Relaxed structures from a DFT study of B on C's site at the 90° Shockley partial in C (Fd-3m)

They can include metastable forms and reference structures, such as a clean host or a free molecule. Learned potentials proposed many of the starting structures, and made any amorphous part.

The defect in the dipole's cell (BC575, net moment 0.7 μB), relaxed in r2SCAN:
576
Lattice="12.3639 -12.4029 0.0097 13.8274 12.4029 -0.0127 0 0 10.0687" pbc="T T T"
C 12.922 -10.569 0.014
C 14.335 -10.038 0.016
C 9.905 -8.525 0.011
C 14.275 -8.493 0.011
C 11.358 -7.995 0.01
C 15.7 -7.961 0.008
C 6.914 -6.456 0.005
C 11.337 -6.44 0.008
C 15.687 -6.435 0.007
C 12.797 -5.926 0.008
C 12.818 -4.379 0.007
C 17.147 -4.409 0.007
C 14.285 -3.873 0.006
C 18.593 -3.924 0.019
C 5.401 -3.848 0.003
C 9.896 -3.842 0.005
C 18.631 -2.395 0.027
C 22.825 -2.42 0
C 9.961 -2.287 0.007
C 14.356 -2.328 0.004
C 2.36 -1.815 0.015
C 11.478 -1.79 0.006
C 2.194 -0.247 0.032
C 11.631 -0.243 0.016
C 0.705 0.263 0.016
C 4.98 0.317 0.046
C 13.117 0.26 0.003
C 13.256 1.806 0.005
C 4.833 1.893 0.006
C 8.999 1.929 0.018
C 19.247 2.222 0.039
C 14.745 2.312 0.002
C 10.432 2.376 0.007
C 19.266 3.814 0.017
C 10.488 3.902 0.005
C 14.818 3.859 0.003
C 11.935 4.394 0.004
C 16.302 4.363 0.003
C 20.755 4.364 0.008
C 7.638 5.948 -0.002
C 11.956 5.927 0.003
C 16.319 5.921 0.002
C 9.081 6.437 0.011
C 13.402 6.439 0.001
C 17.789 6.442 0.004
C 9.076 7.947 0.024
C 13.384 7.982 -0.001
C 17.768 8.01 -0.002
C 10.502 8.462 -0.002
C 14.822 8.504 -0.001
C 14.756 10.052 -0.002
C 11.856 10.54 -0.011
C 20.074 -1.933 0.116
C 8.777 0.447 0.173
C 20.402 -0.451 0.413
C 7.274 0.458 0.842
C 21.9 -0.444 1.089
C 6.947 1.944 1.139
C 7.661 -3.814 1.233
C 7.674 -2.232 1.203
C 9.264 -1.74 1.249
C 18.093 -0.325 1.233
C 15.296 0.241 1.24
C 24.737 0.242 1.249
C 8.328 2.475 1.248
C 5.481 4.459 1.231
C 10.745 -10.589 1.269
C 12.172 -10.055 1.271
C 12.103 -8.506 1.269
C 16.424 -8.469 1.261
C 9.138 -8.021 1.268
C 13.541 -7.983 1.269
C 9.131 -6.446 1.264
C 13.523 -6.44 1.266
C 17.841 -6.438 1.255
C 19.285 -5.955 1.266
C 6.177 -5.937 1.27
C 10.601 -5.924 1.267
C 14.969 -5.926 1.265
C 19.291 -4.455 1.277
C 10.619 -4.363 1.266
C 14.991 -4.391 1.264
C 6.169 -4.346 1.259
C 20.722 -3.967 1.314
C 12.103 -3.86 1.267
C 16.443 -3.894 1.264
C 16.504 -2.357 1.261
C 3.129 -2.321 1.274
C 12.172 -2.312 1.267
C 17.952 -1.882 1.269
C 22.117 -1.942 1.261
C 4.59 -1.761 1.282
C 13.662 -1.808 1.263
C 13.8 -0.262 1.256
C 4.435 -0.199 1.343
C 9.517 -0.189 1.311
C 2.89 0.292 1.304
C 10.975 0.282 1.283
C 19.877 1.679 1.338
C 11.104 1.832 1.269
C 15.449 1.785 1.254
C 2.712 1.855 1.268
B 21.516 2.207 1.271
C 12.568 2.328 1.265
C 16.976 2.276 1.256
C 4.1 2.403 1.259
C 17.032 3.835 1.26
C 12.638 3.872 1.263
C 21.486 3.854 1.257
C 8.347 3.96 1.258
C 18.528 4.338 1.274
C 9.786 4.425 1.263
C 14.104 4.378 1.261
C 9.801 5.937 1.268
C 14.127 5.925 1.26
C 18.533 5.924 1.264
C 11.238 6.439 1.263
C 15.587 6.44 1.26
C 11.225 7.967 1.261
C 15.566 7.994 1.258
C 12.65 8.491 1.258
C 17.021 8.527 1.258
C 12.59 10.032 1.252
C 14.002 10.565 1.254
C 13.851 12.137 1.253
C 20.718 -2.47 1.351
C 19.535 0.154 1.466
C 7.371 -0.158 2.316
C 6.206 2.47 2.435
C 12.924 -10.568 2.531
C 14.336 -10.036 2.533
C 9.9 -8.53 2.524
C 14.275 -8.494 2.527
C 11.356 -7.998 2.526
C 15.7 -7.969 2.524
C 6.914 -6.459 2.531
C 11.336 -6.442 2.524
C 15.686 -6.442 2.523
C 8.39 -5.924 2.52
C 12.796 -5.927 2.525
C 17.123 -5.938 2.518
C 12.819 -4.38 2.524
C 17.137 -4.427 2.523
C 8.395 -4.339 2.511
C 18.576 -3.962 2.528
C 14.284 -3.874 2.523
C 5.432 -3.818 2.523
C 9.891 -3.836 2.525
C 18.595 -2.476 2.537
C 22.825 -2.405 2.527
C 9.944 -2.277 2.53
C 14.354 -2.33 2.52
C 5.39 -2.219 2.514
C 2.352 -1.817 2.528
C 11.472 -1.786 2.531
C 15.818 -1.834 2.517
C 7.021 -1.699 2.45
C 15.946 -0.284 2.503
C 24.036 -0.297 2.484
C 2.188 -0.246 2.537
C 11.625 -0.242 2.546
C 17.402 0.187 2.475
C 22.503 0.198 2.456
C 0.71 0.263 2.522
C 13.121 0.261 2.53
C 17.653 1.741 2.542
C 22.361 1.747 2.533
C 13.259 1.806 2.523
C 4.808 1.942 2.525
C 8.967 1.879 2.517
C 14.749 2.311 2.518
C 23.799 2.313 2.518
C 10.417 2.353 2.525
C 19.261 3.812 2.549
C 10.479 3.892 2.522
C 14.82 3.859 2.519
C 6.202 3.967 2.472
C 11.931 4.388 2.521
C 16.305 4.363 2.519
C 20.754 4.356 2.521
C 7.633 4.454 2.509
C 11.954 5.923 2.52
C 16.322 5.925 2.517
C 7.639 5.954 2.52
C 9.082 6.437 2.531
C 13.4 6.437 2.519
C 17.796 6.449 2.52
C 9.079 7.943 2.545
C 13.382 7.98 2.516
C 17.778 8.026 2.515
C 10.501 8.468 2.525
C 14.82 8.503 2.516
C 14.753 10.05 2.513
C 11.852 10.544 2.508
C 19.977 -1.946 2.647
C 8.823 0.317 2.553
C 19.233 2.224 2.579
C 5.029 0.445 2.697
C 19.648 -0.459 2.941
C 6.521 0.453 3.376
C 18.145 -0.449 3.613
C 21.947 -0.322 3.74
C 6.85 1.933 3.67
C 10.747 -10.588 3.784
C 12.174 -10.055 3.79
C 12.103 -8.507 3.786
C 16.422 -8.464 3.787
C 9.155 -8.013 3.784
C 13.541 -7.984 3.786
C 9.134 -6.444 3.78
C 13.522 -6.441 3.784
C 17.843 -6.438 3.774
C 6.176 -5.937 3.787
C 10.603 -5.924 3.782
C 14.967 -5.929 3.782
C 19.285 -5.949 3.788
C 10.62 -4.365 3.781
C 14.988 -4.396 3.782
C 19.292 -4.446 3.796
C 6.168 -4.349 3.78
C 20.726 -3.958 3.819
C 12.104 -3.861 3.782
C 16.435 -3.904 3.781
C 7.657 -3.815 3.769
C 16.49 -2.378 3.779
C 3.12 -2.33 3.781
C 12.176 -2.314 3.784
C 7.667 -2.229 3.751
C 17.923 -1.931 3.769
C 22.091 -1.896 3.781
C 4.558 -1.762 3.778
C 13.665 -1.808 3.78
C 9.225 -1.741 3.808
C 13.804 -0.261 3.783
C 4.287 -0.192 3.84
C 15.289 0.242 3.77
C 24.735 0.244 3.755
C 2.841 0.286 3.807
C 10.926 0.288 3.818
C 11.095 1.832 3.788
C 15.441 1.789 3.781
C 2.707 1.859 3.785
C 12.566 2.326 3.781
C 16.956 2.285 3.78
C 21.591 2.284 3.797
C 4.1 2.419 3.786
C 8.292 2.394 3.759
C 17.025 3.841 3.781
C 21.522 3.846 3.777
C 8.33 3.924 3.767
C 12.638 3.871 3.779
C 18.523 4.346 3.791
C 9.777 4.407 3.779
C 14.104 4.377 3.778
C 5.484 4.455 3.752
C 9.795 5.927 3.784
C 14.126 5.924 3.777
C 18.53 5.927 3.781
C 11.236 6.432 3.779
C 15.586 6.438 3.776
C 11.225 7.959 3.777
C 15.565 7.992 3.773
C 12.65 8.49 3.774
C 17.016 8.522 3.773
C 12.591 10.034 3.769
C 14.005 10.566 3.77
C 13.857 12.137 3.761
C 20.716 -2.452 3.853
C 9.371 -0.194 3.857
C 20.126 1.722 3.856
C 20.497 0.176 3.987
C 6.428 -0.177 4.83
C 12.924 -10.568 5.05
C 9.907 -8.524 5.045
C 14.276 -8.492 5.045
C 11.359 -7.994 5.045
C 15.7 -7.961 5.043
C 6.918 -6.463 5.045
C 11.337 -6.44 5.042
C 15.688 -6.434 5.041
C 8.392 -5.928 5.037
C 12.797 -5.926 5.043
C 17.129 -5.929 5.036
C 12.818 -4.379 5.042
C 17.147 -4.409 5.041
C 8.4 -4.349 5.027
C 14.285 -3.873 5.04
C 5.401 -3.848 5.038
C 9.896 -3.843 5.039
C 22.825 -2.421 5.034
C 5.342 -2.291 5.028
C 9.96 -2.288 5.042
C 14.356 -2.328 5.039
C 2.36 -1.815 5.05
C 11.478 -1.79 5.041
C 15.827 -1.834 5.032
C 6.797 -1.724 4.962
C 15.996 -0.29 5.002
C 24.085 -0.287 5.013
C 17.55 0.192 4.963
C 22.638 0.189 4.983
C 13.117 0.259 5.038
C 17.696 1.739 5.012
C 13.255 1.806 5.04
C 22.363 1.762 5.047
C 4.834 1.893 5.04
C 14.744 2.312 5.037
C 23.807 2.327 5.039
C 10.432 2.376 5.041
C 6.208 2.45 4.967
C 19.266 3.813 5.049
C 10.487 3.902 5.039
C 14.818 3.859 5.037
C 6.198 3.956 5.001
C 20.755 4.348 5.038
C 7.632 4.444 5.024
C 11.934 4.394 5.038
C 16.302 4.363 5.038
C 7.639 5.948 5.032
C 11.956 5.927 5.037
C 16.319 5.921 5.036
C 9.081 6.436 5.046
C 13.402 6.439 5.036
C 17.789 6.442 5.038
C 13.384 7.982 5.033
C 17.768 8.009 5.032
C 10.502 8.462 5.033
C 14.822 8.504 5.033
C 14.756 10.052 5.032
C 11.855 10.542 5.024
C 14.336 -10.037 5.051
C 18.594 -3.925 5.053
C 18.631 -2.396 5.061
C 20.074 -1.934 5.15
C 2.194 -0.247 5.067
C 11.631 -0.244 5.051
C 0.707 0.263 5.051
C 4.98 0.317 5.08
C 8.999 1.929 5.052
C 19.258 2.226 5.068
C 9.076 7.946 5.059
C 8.777 0.447 5.208
C 20.403 -0.454 5.443
C 7.274 0.458 5.877
C 21.897 -0.447 6.123
C 7.674 -2.233 6.237
C 6.947 1.944 6.173
C 10.747 -10.587 6.303
C 12.175 -10.053 6.306
C 12.105 -8.505 6.303
C 16.425 -8.469 6.295
C 9.145 -8.028 6.303
C 13.543 -7.982 6.303
C 9.127 -6.45 6.298
C 13.524 -6.439 6.301
C 17.842 -6.438 6.289
C 19.285 -5.955 6.3
C 6.179 -5.939 6.304
C 10.601 -5.927 6.301
C 14.97 -5.925 6.3
C 19.291 -4.456 6.311
C 10.617 -4.365 6.3
C 14.992 -4.39 6.299
C 6.169 -4.347 6.293
C 20.722 -3.968 6.348
C 12.102 -3.861 6.301
C 16.444 -3.893 6.298
C 7.662 -3.814 6.268
C 16.505 -2.355 6.296
C 3.13 -2.321 6.309
C 12.172 -2.313 6.302
C 17.956 -1.88 6.304
C 22.116 -1.944 6.295
C 4.59 -1.761 6.317
C 13.662 -1.808 6.297
C 9.264 -1.74 6.283
C 13.8 -0.263 6.29
C 18.099 -0.319 6.267
C 9.517 -0.189 6.346
C 15.297 0.241 6.274
C 24.738 0.244 6.283
C 2.891 0.292 6.338
C 10.975 0.282 6.318
C 11.103 1.832 6.303
C 15.449 1.785 6.289
C 2.714 1.855 6.302
C 21.536 2.218 6.305
C 12.567 2.328 6.3
C 16.978 2.275 6.29
C 4.101 2.403 6.293
C 8.328 2.475 6.283
C 17.032 3.835 6.294
C 21.491 3.818 6.295
C 12.638 3.872 6.297
C 8.347 3.96 6.292
C 18.529 4.337 6.308
C 9.786 4.425 6.297
C 14.104 4.378 6.296
C 5.482 4.459 6.265
C 9.801 5.937 6.302
C 14.126 5.925 6.294
C 18.533 5.923 6.298
C 11.238 6.439 6.297
C 15.587 6.44 6.294
C 11.225 7.966 6.296
C 15.566 7.994 6.292
C 12.649 8.491 6.292
C 17.021 8.527 6.293
C 12.59 10.033 6.286
C 14.002 10.566 6.289
C 13.852 12.138 6.288
C 20.718 -2.471 6.385
C 4.435 -0.199 6.377
C 19.902 1.697 6.37
C 19.552 0.157 6.504
C 7.371 -0.158 7.351
C 8.395 -4.339 7.545
C 5.39 -2.219 7.548
C 7.02 -1.698 7.485
C 15.947 -0.283 7.537
C 24.035 -0.293 7.515
C 17.405 0.188 7.509
C 22.49 0.197 7.478
C 22.333 1.762 7.532
C 23.797 2.319 7.544
C 6.206 2.47 7.469
C 6.202 3.967 7.507
C 7.633 4.454 7.543
C 17.778 8.026 7.549
C 14.82 8.503 7.55
C 14.753 10.05 7.547
C 11.85 10.545 7.542
C 12.927 -10.568 7.564
C 14.338 -10.035 7.567
C 9.904 -8.528 7.56
C 14.276 -8.494 7.562
C 11.358 -7.997 7.56
C 15.7 -7.968 7.558
C 6.917 -6.464 7.561
C 11.337 -6.442 7.559
C 15.686 -6.441 7.557
C 8.39 -5.925 7.554
C 12.797 -5.927 7.559
C 17.123 -5.938 7.552
C 12.819 -4.38 7.558
C 17.137 -4.427 7.557
C 18.576 -3.961 7.562
C 14.285 -3.873 7.557
C 5.432 -3.817 7.557
C 9.89 -3.837 7.559
C 18.596 -2.476 7.572
C 22.825 -2.405 7.561
C 9.944 -2.277 7.564
C 14.354 -2.33 7.554
C 2.352 -1.817 7.562
C 11.472 -1.786 7.566
C 15.819 -1.834 7.551
C 2.189 -0.246 7.571
C 11.624 -0.242 7.58
C 0.711 0.263 7.556
C 8.823 0.317 7.587
C 13.121 0.261 7.564
C 17.657 1.739 7.571
C 13.259 1.806 7.557
C 4.809 1.942 7.559
C 8.967 1.879 7.551
C 19.251 2.23 7.619
C 14.748 2.311 7.552
C 10.417 2.353 7.559
C 19.262 3.812 7.587
C 10.479 3.892 7.556
C 14.82 3.859 7.553
C 20.755 4.346 7.561
C 11.931 4.388 7.555
C 16.305 4.363 7.553
C 11.954 5.923 7.554
C 16.322 5.925 7.551
C 7.639 5.954 7.555
C 9.082 6.437 7.565
C 13.4 6.437 7.553
C 17.796 6.449 7.554
C 9.079 7.943 7.58
C 13.382 7.98 7.55
C 10.501 8.467 7.559
C 19.977 -1.945 7.682
C 5.029 0.445 7.732
C 19.65 -0.458 7.979
C 6.521 0.453 8.41
C 18.145 -0.448 8.648
C 6.85 1.933 8.705
C 10.748 -10.588 8.814
C 12.174 -10.055 8.817
C 12.104 -8.506 8.82
C 16.422 -8.464 8.822
C 9.155 -8.012 8.821
C 13.541 -7.984 8.82
C 9.134 -6.443 8.815
C 13.522 -6.441 8.818
C 17.843 -6.438 8.809
C 6.176 -5.935 8.818
C 10.604 -5.923 8.817
C 14.967 -5.929 8.817
C 19.286 -5.949 8.822
C 10.62 -4.365 8.816
C 14.989 -4.396 8.816
C 19.292 -4.446 8.831
C 6.168 -4.348 8.811
C 12.104 -3.861 8.817
C 16.436 -3.903 8.815
C 7.657 -3.815 8.803
C 16.49 -2.378 8.813
C 3.12 -2.33 8.815
C 12.176 -2.314 8.818
C 7.667 -2.229 8.785
C 17.924 -1.931 8.803
C 22.091 -1.896 8.813
C 4.558 -1.762 8.812
C 13.665 -1.808 8.814
C 9.225 -1.741 8.843
C 13.804 -0.261 8.816
C 21.946 -0.322 8.772
C 15.29 0.242 8.803
C 24.735 0.244 8.788
C 2.841 0.286 8.841
C 11.095 1.832 8.822
C 15.442 1.789 8.812
C 2.708 1.859 8.82
C 12.566 2.326 8.815
C 16.958 2.285 8.812
C 21.592 2.286 8.821
C 4.1 2.419 8.82
C 8.292 2.394 8.793
C 17.026 3.841 8.814
C 21.523 3.848 8.817
C 8.33 3.924 8.802
C 12.638 3.871 8.814
C 18.524 4.347 8.828
C 9.777 4.407 8.813
C 14.104 4.377 8.812
C 5.484 4.455 8.786
C 9.795 5.927 8.819
C 14.126 5.924 8.811
C 18.53 5.927 8.815
C 11.236 6.432 8.813
C 15.586 6.438 8.811
C 11.225 7.959 8.812
C 15.565 7.992 8.808
C 12.65 8.49 8.808
C 17.016 8.522 8.807
C 12.592 10.035 8.803
C 14.005 10.566 8.804
C 13.858 12.137 8.793
C 20.726 -3.958 8.854
C 20.716 -2.452 8.888
C 4.287 -0.192 8.874
C 9.371 -0.194 8.891
C 10.926 0.288 8.852
C 20.128 1.724 8.895
C 20.497 0.177 9.027
C 6.428 -0.177 9.864
C 6.797 -1.725 9.996
C 15.995 -0.29 10.036
C 24.086 -0.292 10.044
C 17.547 0.192 9.998
C 22.646 0.185 10.007
C 17.692 1.741 10.042
C 22.39 1.748 10.049
C 6.208 2.45 10.002
C 6.198 3.956 10.035
C 8.392 -5.926 10.071
C 17.129 -5.929 10.07
C 8.4 -4.348 10.06
C 5.342 -2.291 10.062
C 15.827 -1.834 10.066
C 23.809 2.321 10.062
C 7.632 4.444 10.058
